Relaxed structures from a DFT study of Co(CH3CH(CH3)NCHCNCH(CH3)CH3) adsorbed on Si-terminated CoSi2(111)

They can include metastable forms and reference structures, such as a clean host or a free molecule. Learned potentials proposed many of the starting structures, and made any amorphous part.

A slab (C8Co49H15N2Si96), relaxed in rev-vdW-DF2 with the first 72 atoms held:
170
Lattice="13.1029 0 0 -6.5515 11.3475 0 0 0 30" pbc="T T F"
Si 4.368 0 6
Si 10.919 0 6
Si 1.092 1.891 6
Si 7.643 1.891 6
Si -2.184 3.783 6
Si 4.368 3.783 6
Si 1.092 5.674 6
Si 7.643 5.674 6
Si -2.184 7.565 6
Si 4.368 7.565 6
Si -5.46 9.456 6
Si 1.092 9.456 6
Co 2.184 0 6.772
Co 8.735 0 6.772
Co -1.092 1.891 6.772
Co 5.46 1.891 6.772
Co 2.184 3.783 6.772
Co 8.735 3.783 6.772
Co -1.092 5.674 6.772
Co 5.459 5.674 6.772
Co -4.368 7.565 6.772
Co 2.184 7.565 6.772
Co -1.092 9.456 6.772
Co 5.459 9.456 6.772
Si 0 0 7.544
Si 6.551 0 7.544
Si 3.276 1.891 7.544
Si 9.827 1.891 7.544
Si 0 3.783 7.544
Si 6.551 3.783 7.544
Si -3.276 5.674 7.544
Si 3.276 5.674 7.544
Si 0 7.565 7.544
Si 6.551 7.565 7.544
Si -3.276 9.456 7.544
Si 3.276 9.456 7.544
Si 2.184 0 9.088
Si 8.735 0 9.088
Si -1.092 1.891 9.088
Si 5.46 1.891 9.088
Si 2.184 3.783 9.088
Si 8.735 3.783 9.088
Si -1.092 5.674 9.088
Si 5.459 5.674 9.088
Si -4.368 7.565 9.088
Si 2.184 7.565 9.088
Si -1.092 9.456 9.088
Si 5.459 9.456 9.088
Co 0 0 9.861
Co 6.551 0 9.861
Co 3.276 1.891 9.861
Co 9.827 1.891 9.861
Co 0 3.783 9.861
Co 6.551 3.783 9.861
Co -3.276 5.674 9.861
Co 3.276 5.674 9.861
Co 0 7.565 9.861
Co 6.551 7.565 9.861
Co -3.276 9.456 9.861
Co 3.276 9.456 9.861
Si 4.368 0 10.633
Si 10.919 0 10.633
Si 1.092 1.891 10.633
Si 7.643 1.891 10.633
Si -2.184 3.783 10.633
Si 4.368 3.783 10.633
Si 1.092 5.674 10.633
Si 7.643 5.674 10.633
Si -2.184 7.565 10.633
Si 4.368 7.565 10.633
Si -5.46 9.456 10.633
Si 1.092 9.456 10.633
Si 3.285 1.866 12.191
Si 9.829 1.886 12.181
Si 0.007 3.771 12.189
Si 6.546 3.781 12.181
Si -3.274 5.675 12.175
Si 3.266 5.679 12.182
Si -0.004 7.566 12.174
Si 6.538 7.566 12.189
Si -3.273 9.454 12.174
Si 3.249 9.452 12.191
Si -6.542 11.342 12.183
Si -0.005 11.339 12.172
Co 1.105 1.875 12.944
Co 7.641 1.886 12.931
Co 4.359 3.786 12.924
Co 10.917 3.778 12.936
Co 1.089 5.679 12.936
Co 7.641 5.67 12.935
Co 4.346 7.568 12.943
Co -5.453 9.456 12.936
Co 4.376 11.342 12.924
Co -2.18 7.573 12.953
Co 1.061 9.45 12.982
Co -2.174 11.318 12.981
Si -1.084 1.887 13.711
Si 5.456 1.89 13.684
Si 2.179 3.778 13.711
Si 8.738 3.788 13.703
Si -1.086 5.66 13.716
Si 5.452 5.677 13.709
Si 2.166 7.565 13.75
Si 8.721 7.564 13.717
Si 5.459 9.45 13.71
Si 2.186 11.344 13.684
Si -1.083 9.472 13.814
Si -4.359 11.332 13.751
Si 7.663 1.922 15.233
Si -2.176 3.773 15.245
Si 4.347 3.799 15.234
Si 1.075 5.665 15.241
Si 7.633 5.677 15.243
Si -2.148 7.627 15.168
Si 7.647 9.437 15.242
Si 4.395 11.34 15.234
Si 1.112 1.871 15.258
Si 4.34 7.571 15.255
Si 1.061 9.473 15.308
Si -2.158 11.328 15.309
Co 8.76 0.011 15.955
Co -1.074 1.879 16.017
Co 5.458 1.914 15.956
Co 2.173 3.787 16.017
Co 8.743 3.796 16.019
Co -1.115 5.663 16.017
Co 5.44 5.683 16.013
Co 8.739 7.539 16.019
Co 5.471 9.448 16.015
Co 2.145 7.567 16.073
Co -4.348 11.315 16.074
Co -1.079 9.485 16.333
Si 6.541 3.797 16.648
Si 6.631 0.134 16.707
Si 3.282 1.908 16.682
Si 9.844 1.889 16.661
Si -0.005 3.777 16.666
Si 3.266 5.666 16.716
Si 6.549 7.557 16.664
Si 3.291 9.467 16.672
Si 6.549 11.334 16.716
Si 0.02 7.477 16.795
Si -3.366 9.431 16.81
Si 9.771 5.579 16.864
Co -2.252 7.454 17.413
C -0.786 9.917 18.238
N -0.113 11.065 18.436
H 7.859 2.017 18.896
N -1.881 8.001 19.133
C -1.208 9.12 19.342
H 6.164 2.262 19.397
H 2.46 11.117 19.442
C 6.914 0.245 19.73
C 7.104 1.753 19.653
H -2.854 6.342 19.868
H 1.518 9.781 20.144
C 1.649 10.873 20.145
H -0.42 6.103 20.347
C -2.302 7.19 20.299
H -0.985 9.425 20.37
H 6.122 0.037 20.471
H 7.456 2.131 20.624
H -4.098 8.374 20.613
C -1.081 6.641 21.041
C -3.256 7.976 21.199
H 1.951 11.19 21.154
H -0.505 7.446 21.521
H -2.748 8.816 21.696
H -1.406 5.941 21.824
H -3.659 7.315 21.98

A slab (C8Co49H15N2Si96), relaxed in rev-vdW-DF2 with the first 72 atoms held:
170
Lattice="13.1029 0 0 -6.5515 11.3475 0 0 0 30" pbc="T T F"
Si 4.368 0 6
Si 10.919 0 6
Si 1.092 1.891 6
Si 7.643 1.891 6
Si -2.184 3.783 6
Si 4.368 3.783 6
Si 1.092 5.674 6
Si 7.643 5.674 6
Si -2.184 7.565 6
Si 4.368 7.565 6
Si -5.46 9.456 6
Si 1.092 9.456 6
Co 2.184 0 6.772
Co 8.735 0 6.772
Co -1.092 1.891 6.772
Co 5.46 1.891 6.772
Co 2.184 3.783 6.772
Co 8.735 3.783 6.772
Co -1.092 5.674 6.772
Co 5.459 5.674 6.772
Co -4.368 7.565 6.772
Co 2.184 7.565 6.772
Co -1.092 9.456 6.772
Co 5.459 9.456 6.772
Si 0 0 7.544
Si 6.551 0 7.544
Si 3.276 1.891 7.544
Si 9.827 1.891 7.544
Si 0 3.783 7.544
Si 6.551 3.783 7.544
Si -3.276 5.674 7.544
Si 3.276 5.674 7.544
Si 0 7.565 7.544
Si 6.551 7.565 7.544
Si -3.276 9.456 7.544
Si 3.276 9.456 7.544
Si 2.184 0 9.088
Si 8.735 0 9.088
Si -1.092 1.891 9.088
Si 5.46 1.891 9.088
Si 2.184 3.783 9.088
Si 8.735 3.783 9.088
Si -1.092 5.674 9.088
Si 5.459 5.674 9.088
Si -4.368 7.565 9.088
Si 2.184 7.565 9.088
Si -1.092 9.456 9.088
Si 5.459 9.456 9.088
Co 0 0 9.861
Co 6.551 0 9.861
Co 3.276 1.891 9.861
Co 9.827 1.891 9.861
Co 0 3.783 9.861
Co 6.551 3.783 9.861
Co -3.276 5.674 9.861
Co 3.276 5.674 9.861
Co 0 7.565 9.861
Co 6.551 7.565 9.861
Co -3.276 9.456 9.861
Co 3.276 9.456 9.861
Si 4.368 0 10.633
Si 10.919 0 10.633
Si 1.092 1.891 10.633
Si 7.643 1.891 10.633
Si -2.184 3.783 10.633
Si 4.368 3.783 10.633
Si 1.092 5.674 10.633
Si 7.643 5.674 10.633
Si -2.184 7.565 10.633
Si 4.368 7.565 10.633
Si -5.46 9.456 10.633
Si 1.092 9.456 10.633
Si 6.563 0.019 12.189
Si 3.273 1.885 12.182
Si 9.821 1.889 12.174
Si -0.009 3.778 12.176
Si 6.552 3.78 12.174
Si 3.273 5.675 12.182
Si 9.822 5.667 12.174
Si 6.564 7.542 12.19
Si 0.001 7.571 12.185
Si -3.279 9.444 12.182
Si 3.272 9.46 12.181
Si 6.552 11.334 12.188
Co 10.911 -0.001 12.936
Co 1.09 1.887 12.937
Co 4.366 3.779 12.929
Co 1.09 5.671 12.935
Co -2.19 7.558 12.936
Co 4.365 7.571 12.925
Co 7.647 9.435 12.944
Co 1.095 9.473 12.943
Co -2.188 11.336 12.925
Co 7.659 1.913 12.983
Co 10.904 3.78 12.952
Co 7.66 5.65 12.982
Si 5.457 1.887 13.685
Si 12.014 1.877 13.715
Si 2.174 3.78 13.704
Si -1.088 5.683 13.718
Si 5.458 5.671 13.683
Si 2.18 7.569 13.71
Si -1.09 9.453 13.713
Si 5.462 9.455 13.714
Si -4.372 11.337 13.713
Si 8.739 0.013 13.752
Si 8.712 3.782 13.816
Si 8.741 7.549 13.751
Si 10.933 0.005 15.241
Si 1.091 1.877 15.246
Si 4.325 3.781 15.231
Si 10.843 3.778 15.168
Si 1.089 5.681 15.244
Si -2.17 7.549 15.243
Si 4.361 7.59 15.235
Si -2.192 11.32 15.235
Si 7.639 1.925 15.309
Si 7.644 5.639 15.312
Si 7.649 9.427 15.257
Si 1.098 9.479 15.254
Co -1.08 1.9 16.015
Co 5.431 1.875 15.957
Co 2.162 3.778 16.021
Co -1.08 5.65 16.021
Co 5.434 5.684 15.955
Co 2.18 7.582 16.013
Co -1.094 9.438 16.016
Co 5.459 9.463 16.021
Co -4.37 11.323 16.019
Co 8.747 0.029 16.074
Co 8.75 7.53 16.073
Co 8.695 3.781 16.333
Si 3.263 5.686 16.647
Si 0.004 0 16.668
Si 3.264 1.873 16.663
Si 6.389 3.779 16.709
Si 0.003 7.557 16.663
Si 6.531 7.564 16.687
Si -3.268 9.449 16.718
Si 3.282 9.454 16.72
Si -0.023 11.337 16.675
Si 9.886 1.828 16.791
Si -3.218 5.736 16.814
Si 0.104 3.776 16.864
Co -2.061 3.784 17.412
C 8.177 3.735 18.239
N 6.847 3.734 18.438
H 4.144 3.674 18.901
N 10.383 3.713 19.133
C 9.078 3.687 19.343
H 5.495 1.542 19.443
H 4.794 5.259 19.399
C 6.152 3.59 19.732
C 4.755 4.192 19.657
H -0.796 3.732 19.868
H 7.125 1.673 20.143
C 6.118 2.115 20.145
H 11.349 1.46 20.221
C -1.805 3.632 20.296
H 8.704 3.63 20.37
H 6.734 4.166 20.473
H 4.253 4.081 20.628
H -1.985 5.755 20.732
C 11.191 2.258 20.961
H 5.693 2.016 21.155
C -2.032 4.794 21.264
H 10.204 2.114 21.426
H -1.147 2.163 21.744
H 10.096 4.721 21.769
H -1.251 4.786 22.038

A slab (C8Co49H15N2Si96), relaxed in rev-vdW-DF2 with the first 72 atoms held:
170
Lattice="13.1029 0 0 -6.5515 11.3475 0 0 0 30" pbc="T T F"
Si 4.368 0 6
Si 10.919 0 6
Si 1.092 1.891 6
Si 7.643 1.891 6
Si -2.184 3.783 6
Si 4.368 3.783 6
Si 1.092 5.674 6
Si 7.643 5.674 6
Si -2.184 7.565 6
Si 4.368 7.565 6
Si -5.46 9.456 6
Si 1.092 9.456 6
Co 2.184 0 6.772
Co 8.735 0 6.772
Co -1.092 1.891 6.772
Co 5.46 1.891 6.772
Co 2.184 3.783 6.772
Co 8.735 3.783 6.772
Co -1.092 5.674 6.772
Co 5.459 5.674 6.772
Co -4.368 7.565 6.772
Co 2.184 7.565 6.772
Co -1.092 9.456 6.772
Co 5.459 9.456 6.772
Si 0 0 7.544
Si 6.551 0 7.544
Si 3.276 1.891 7.544
Si 9.827 1.891 7.544
Si 0 3.783 7.544
Si 6.551 3.783 7.544
Si -3.276 5.674 7.544
Si 3.276 5.674 7.544
Si 0 7.565 7.544
Si 6.551 7.565 7.544
Si -3.276 9.456 7.544
Si 3.276 9.456 7.544
Si 2.184 0 9.088
Si 8.735 0 9.088
Si -1.092 1.891 9.088
Si 5.46 1.891 9.088
Si 2.184 3.783 9.088
Si 8.735 3.783 9.088
Si -1.092 5.674 9.088
Si 5.459 5.674 9.088
Si -4.368 7.565 9.088
Si 2.184 7.565 9.088
Si -1.092 9.456 9.088
Si 5.459 9.456 9.088
Co 0 0 9.861
Co 6.551 0 9.861
Co 3.276 1.891 9.861
Co 9.827 1.891 9.861
Co 0 3.783 9.861
Co 6.551 3.783 9.861
Co -3.276 5.674 9.861
Co 3.276 5.674 9.861
Co 0 7.565 9.861
Co 6.551 7.565 9.861
Co -3.276 9.456 9.861
Co 3.276 9.456 9.861
Si 4.368 0 10.633
Si 10.919 0 10.633
Si 1.092 1.891 10.633
Si 7.643 1.891 10.633
Si -2.184 3.783 10.633
Si 4.368 3.783 10.633
Si 1.092 5.674 10.633
Si 7.643 5.674 10.633
Si -2.184 7.565 10.633
Si 4.368 7.565 10.633
Si -5.46 9.456 10.633
Si 1.092 9.456 10.633
Si 6.55 0 12.184
Si 3.267 1.885 12.18
Si 9.838 1.877 12.19
Si -0.003 3.777 12.185
Si 6.559 3.787 12.188
Si 3.268 5.675 12.184
Si 9.828 5.666 12.186
Si -0.024 7.564 12.193
Si 6.55 7.555 12.176
Si -3.281 9.446 12.172
Si 3.273 9.458 12.183
Si 6.551 11.336 12.175
Co 1.084 1.884 12.935
Co 7.651 1.889 12.94
Co 4.36 3.774 12.925
Co 10.921 3.775 12.936
Co 1.081 5.673 12.941
Co 4.368 7.573 12.938
Co 7.642 9.441 12.934
Co 1.09 9.456 12.93
Co -2.19 11.34 12.933
Co 7.651 5.682 12.966
Co -2.212 7.561 12.971
Co 4.381 11.33 12.951
Si 2.191 0.011 13.711
Si 5.464 1.894 13.704
Si 12.011 1.878 13.731
Si 2.176 3.777 13.715
Si 8.74 3.784 13.73
Si -1.104 5.67 13.729
Si 5.455 5.674 13.683
Si 2.174 7.565 13.711
Si -1.098 9.451 13.709
Si 2.193 11.342 13.72
Si 8.735 7.548 13.783
Si 5.45 9.444 13.76
Si -5.44 9.454 15.128
Si 4.38 0.026 15.237
Si 1.091 1.874 15.249
Si 4.355 3.775 15.237
Si 10.931 3.753 15.242
Si 4.348 7.572 15.247
Si 1.107 9.461 15.237
Si 7.659 1.88 15.253
Si 1.078 5.666 15.257
Si 7.64 5.702 15.301
Si -2.223 7.571 15.3
Si 4.394 11.306 15.273
Co 5.468 1.896 16.008
Co 12.017 1.866 16.048
Co 2.17 3.766 16.019
Co 8.74 3.78 16.032
Co -1.112 5.672 16.035
Co 5.437 5.671 15.96
Co 2.171 7.563 16.012
Co -1.069 9.46 16.005
Co -4.354 11.334 16.014
Co 2.208 11.337 16.025
Co 5.485 9.407 16.115
Co 8.713 7.561 16.221
Si 6.569 0.009 16.693
Si 3.287 1.889 16.672
Si 9.828 1.889 16.713
Si -0.011 3.781 16.706
Si 6.549 3.774 16.657
Si 9.849 5.613 16.695
Si 3.256 5.663 16.669
Si 0.002 7.558 16.69
Si 3.275 9.435 16.702
Si 13.068 0.043 16.827
Si -3.129 9.558 16.813
Si 6.364 7.455 17.002
Co 7.644 9.446 17.313
C -4.504 7.966 18.15
N -3.74 9.075 18.489
N 6.71 6.77 18.797
H 5.371 5.215 18.886
C 7.932 7.111 19.104
H 3.787 0.154 19.242
H 4.197 7.332 19.417
H -1.504 10.255 19.449
C 5.839 5.908 19.608
C -3.529 9.572 19.875
C -2.447 10.644 19.858
H 8.424 6.738 20.012
H -5.176 10.975 19.951
H 7.39 4.494 20.187
C 4.732 6.782 20.206
H -3.162 8.701 20.453
H 7.473 9.329 20.454
C -4.829 10.082 20.493
C 6.589 5.091 20.649
H 4.004 6.151 20.735
H 5.152 7.511 20.916
H -2.264 11.008 20.879
H 5.886 4.397 21.13
H 7.022 5.723 21.442
H -4.663 10.351 21.547

A slab (C8Co49H15N2Si96), relaxed in rev-vdW-DF2 with the first 72 atoms held:
170
Lattice="13.1029 0 0 -6.5515 11.3475 0 0 0 30" pbc="T T F"
Si 4.368 0 6
Si 10.919 0 6
Si 1.092 1.891 6
Si 7.643 1.891 6
Si -2.184 3.783 6
Si 4.368 3.783 6
Si 1.092 5.674 6
Si 7.643 5.674 6
Si -2.184 7.565 6
Si 4.368 7.565 6
Si -5.46 9.456 6
Si 1.092 9.456 6
Co 2.184 0 6.772
Co 8.735 0 6.772
Co -1.092 1.891 6.772
Co 5.46 1.891 6.772
Co 2.184 3.783 6.772
Co 8.735 3.783 6.772
Co -1.092 5.674 6.772
Co 5.459 5.674 6.772
Co -4.368 7.565 6.772
Co 2.184 7.565 6.772
Co -1.092 9.456 6.772
Co 5.459 9.456 6.772
Si 0 0 7.544
Si 6.551 0 7.544
Si 3.276 1.891 7.544
Si 9.827 1.891 7.544
Si 0 3.783 7.544
Si 6.551 3.783 7.544
Si -3.276 5.674 7.544
Si 3.276 5.674 7.544
Si 0 7.565 7.544
Si 6.551 7.565 7.544
Si -3.276 9.456 7.544
Si 3.276 9.456 7.544
Si 2.184 0 9.088
Si 8.735 0 9.088
Si -1.092 1.891 9.088
Si 5.46 1.891 9.088
Si 2.184 3.783 9.088
Si 8.735 3.783 9.088
Si -1.092 5.674 9.088
Si 5.459 5.674 9.088
Si -4.368 7.565 9.088
Si 2.184 7.565 9.088
Si -1.092 9.456 9.088
Si 5.459 9.456 9.088
Co 0 0 9.861
Co 6.551 0 9.861
Co 3.276 1.891 9.861
Co 9.827 1.891 9.861
Co 0 3.783 9.861
Co 6.551 3.783 9.861
Co -3.276 5.674 9.861
Co 3.276 5.674 9.861
Co 0 7.565 9.861
Co 6.551 7.565 9.861
Co -3.276 9.456 9.861
Co 3.276 9.456 9.861
Si 4.368 0 10.633
Si 10.919 0 10.633
Si 1.092 1.891 10.633
Si 7.643 1.891 10.633
Si -2.184 3.783 10.633
Si 4.368 3.783 10.633
Si 1.092 5.674 10.633
Si 7.643 5.674 10.633
Si -2.184 7.565 10.633
Si 4.368 7.565 10.633
Si -5.46 9.456 10.633
Si 1.092 9.456 10.633
Si 0.001 -0.001 12.172
Si 3.27 1.882 12.175
Si 9.835 1.886 12.182
Si 0.011 3.757 12.19
Si 6.551 3.779 12.183
Si 3.272 5.672 12.183
Si 9.831 5.662 12.187
Si -0.008 7.569 12.182
Si 6.555 7.571 12.177
Si -3.277 9.457 12.172
Si 3.264 9.454 12.187
Si -0.028 11.344 12.191
Co 7.651 1.887 12.924
Co -2.172 3.768 12.941
Co 4.364 3.776 12.937
Co 1.085 5.678 12.925
Co 7.639 5.672 12.937
Co -2.188 7.567 12.931
Co 4.368 7.561 12.938
Co 1.074 9.46 12.941
Co 4.372 11.345 12.931
Co 1.1 1.861 12.981
Co -5.449 9.474 12.953
Co -2.215 11.34 12.982
Si 5.461 1.888 13.686
Si 12.015 1.876 13.742
Si 2.18 3.782 13.688
Si 8.741 3.78 13.71
Si -1.096 5.67 13.708
Si 5.462 5.677 13.712
Si -4.361 7.553 13.715
Si 2.178 7.568 13.71
Si -1.107 9.452 13.742
Si 5.447 9.456 13.716
Si 2.183 11.342 13.708
Si 2.195 0.02 13.82
Si 7.667 1.881 15.233
Si 4.377 3.799 15.249
Si 1.072 5.689 15.235
Si 7.649 5.669 15.248
Si -2.196 7.549 15.231
Si 4.361 7.568 15.249
Si -5.43 9.514 15.163
Si 4.361 11.328 15.232
Si 4.342 0.01 15.313
Si 1.109 1.877 15.311
Si -2.169 3.767 15.252
Si 1.07 9.461 15.252
Co 5.483 1.898 15.957
Co 2.178 3.805 15.96
Co 8.752 3.772 16.014
Co -1.104 5.678 16.015
Co 5.467 5.686 16.031
Co 2.167 7.574 16.015
Co 8.709 7.562 16.019
Co 5.471 9.432 16.022
Co 2.193 11.338 16.015
Co 12.017 1.869 16.061
Co -1.116 9.451 16.06
Co 2.2 0.042 16.372
Si 6.566 0.013 16.684
Si 9.819 1.879 16.714
Si 3.337 1.997 16.727
Si 0.004 3.801 16.685
Si 6.572 3.779 16.652
Si 3.263 5.69 16.654
Si 9.821 5.669 16.665
Si -0.006 7.554 16.714
Si 3.275 9.449 16.667
Si -3.227 9.353 16.762
Si 6.434 11.339 16.77
Si 6.503 7.479 16.878
Co 7.606 9.381 17.4
C 2.221 0.069 18.361
N 3.405 2.092 18.541
H 4.437 3.876 18.542
N -4.939 10.346 18.879
C 2.819 1.071 19.155
C 4.041 3.185 19.306
H 5.918 2.106 19.5
H 2.171 4.275 19.513
C 5.214 2.662 20.135
C 3.008 3.94 20.143
H 6.871 8.243 20.05
H -3.664 8.282 20.097
H 2.816 1.043 20.25
H 5.961 9.748 20.327
C -4.979 9.994 20.309
H -2.804 9.805 20.438
H 5.75 3.509 20.588
H 3.478 4.824 20.596
C 6.864 9.19 20.611
C -3.707 9.221 20.67
H 4.873 2.003 20.948
H -5.018 10.932 20.892
H 2.61 3.313 20.956
H -3.702 8.976 21.742
H 6.816 8.961 21.686

A slab (C8Co49H15N2Si96), relaxed in rev-vdW-DF2 with the first 72 atoms held:
170
Lattice="13.1029 0 0 -6.5515 11.3475 0 0 0 30" pbc="T T F"
Si 4.368 0 6
Si 10.919 0 6
Si 1.092 1.891 6
Si 7.643 1.891 6
Si -2.184 3.783 6
Si 4.368 3.783 6
Si 1.092 5.674 6
Si 7.643 5.674 6
Si -2.184 7.565 6
Si 4.368 7.565 6
Si -5.46 9.456 6
Si 1.092 9.456 6
Co 2.184 0 6.772
Co 8.735 0 6.772
Co -1.092 1.891 6.772
Co 5.46 1.891 6.772
Co 2.184 3.783 6.772
Co 8.735 3.783 6.772
Co -1.092 5.674 6.772
Co 5.459 5.674 6.772
Co -4.368 7.565 6.772
Co 2.184 7.565 6.772
Co -1.092 9.456 6.772
Co 5.459 9.456 6.772
Si 0 0 7.544
Si 6.551 0 7.544
Si 3.276 1.891 7.544
Si 9.827 1.891 7.544
Si 0 3.783 7.544
Si 6.551 3.783 7.544
Si -3.276 5.674 7.544
Si 3.276 5.674 7.544
Si 0 7.565 7.544
Si 6.551 7.565 7.544
Si -3.276 9.456 7.544
Si 3.276 9.456 7.544
Si 2.184 0 9.088
Si 8.735 0 9.088
Si -1.092 1.891 9.088
Si 5.46 1.891 9.088
Si 2.184 3.783 9.088
Si 8.735 3.783 9.088
Si -1.092 5.674 9.088
Si 5.459 5.674 9.088
Si -4.368 7.565 9.088
Si 2.184 7.565 9.088
Si -1.092 9.456 9.088
Si 5.459 9.456 9.088
Co 0 0 9.861
Co 6.551 0 9.861
Co 3.276 1.891 9.861
Co 9.827 1.891 9.861
Co 0 3.783 9.861
Co 6.551 3.783 9.861
Co -3.276 5.674 9.861
Co 3.276 5.674 9.861
Co 0 7.565 9.861
Co 6.551 7.565 9.861
Co -3.276 9.456 9.861
Co 3.276 9.456 9.861
Si 4.368 0 10.633
Si 10.919 0 10.633
Si 1.092 1.891 10.633
Si 7.643 1.891 10.633
Si -2.184 3.783 10.633
Si 4.368 3.783 10.633
Si 1.092 5.674 10.633
Si 7.643 5.674 10.633
Si -2.184 7.565 10.633
Si 4.368 7.565 10.633
Si -5.46 9.456 10.633
Si 1.092 9.456 10.633
Si 6.548 0.001 12.178
Si 3.275 1.882 12.185
Si 9.826 1.895 12.187
Si 0.006 3.794 12.19
Si 6.552 3.784 12.184
Si -3.271 5.675 12.185
Si 3.273 5.67 12.178
Si 0 7.555 12.178
Si 6.54 7.563 12.186
Si 3.27 9.446 12.176
Si -3.275 9.452 12.187
Si 6.54 11.335 12.183
Co 1.084 1.877 12.925
Co 7.638 1.895 12.938
Co -2.178 3.788 12.943
Co 4.367 3.777 12.932
Co 7.648 5.674 12.934
Co -2.178 7.561 12.943
Co 1.082 9.449 12.923
Co 7.639 9.45 12.937
Co -2.18 11.344 12.946
Co 4.357 11.341 12.943
Co 1.096 5.689 12.977
Co 4.357 7.561 12.958
Si 8.731 0.004 13.705
Si -1.094 1.895 13.71
Si 5.461 1.883 13.725
Si 2.181 3.777 13.686
Si 8.738 3.782 13.719
Si -1.088 5.678 13.749
Si 5.457 5.666 13.698
Si 8.734 7.563 13.718
Si -1.099 9.452 13.732
Si 5.451 9.453 13.722
Si -4.367 11.34 13.715
Si 2.193 7.566 13.76
Si 1.083 1.871 15.237
Si 4.383 3.745 15.237
Si -2.179 7.579 15.248
Si -5.445 9.45 15.246
Si 1.117 9.431 15.157
Si 10.907 0.011 15.255
Si 7.636 1.888 15.254
Si -2.173 3.802 15.259
Si 1.121 5.712 15.304
Si 7.651 5.673 15.251
Si 4.381 7.552 15.274
Si -2.181 11.335 15.261
Co 5.46 1.878 16.047
Co 12.003 1.891 16.014
Co 2.178 3.761 15.959
Co 8.742 3.778 16.02
Co 5.455 5.656 15.987
Co -4.352 7.56 16.022
Co 5.481 9.457 16.026
Co -4.368 11.337 16.02
Co 2.148 11.325 15.999
Co -1.072 5.69 16.071
Co -1.061 9.464 16.053
Co 2.249 7.626 16.171
Si 0.002 0.014 16.712
Si 3.26 1.89 16.685
Si 9.82 1.881 16.659
Si 0.008 3.762 16.672
Si 6.558 3.783 16.685
Si 3.308 5.56 16.709
Si 9.824 5.669 16.717
Si 6.564 7.548 16.686
Si -3.266 9.454 16.684
Si 6.497 0.057 16.835
Si -0.115 7.555 16.824
Si 3.378 9.556 16.785
Co 1.038 9.463 17.456
C 2.466 7.304 18.03
N 2.905 6.12 18.409
N 2.693 9.615 18.52
H 9.919 0.166 18.94
C 2.055 8.422 18.874
H 4.144 3.835 19.188
H 1.588 4.004 19.537
C 3.053 10.639 19.537
H 5.173 5.233 19.594
H 5.071 9.833 19.671
H 7.579 0.034 19.794
C 3.034 5.603 19.782
C 4.255 4.695 19.868
H 1.694 8.308 19.901
H 0.869 5.542 20.073
C 1.744 4.883 20.18
C 4.25 10.128 20.34
H 3.183 6.481 20.439
C 1.875 11.048 20.411
H 4.363 4.307 20.891
H 3.968 9.26 20.958
H 4.615 10.92 21.009
H 8.732 0.533 21.062
H 1.536 10.226 21.059
H 1.806 4.547 21.226
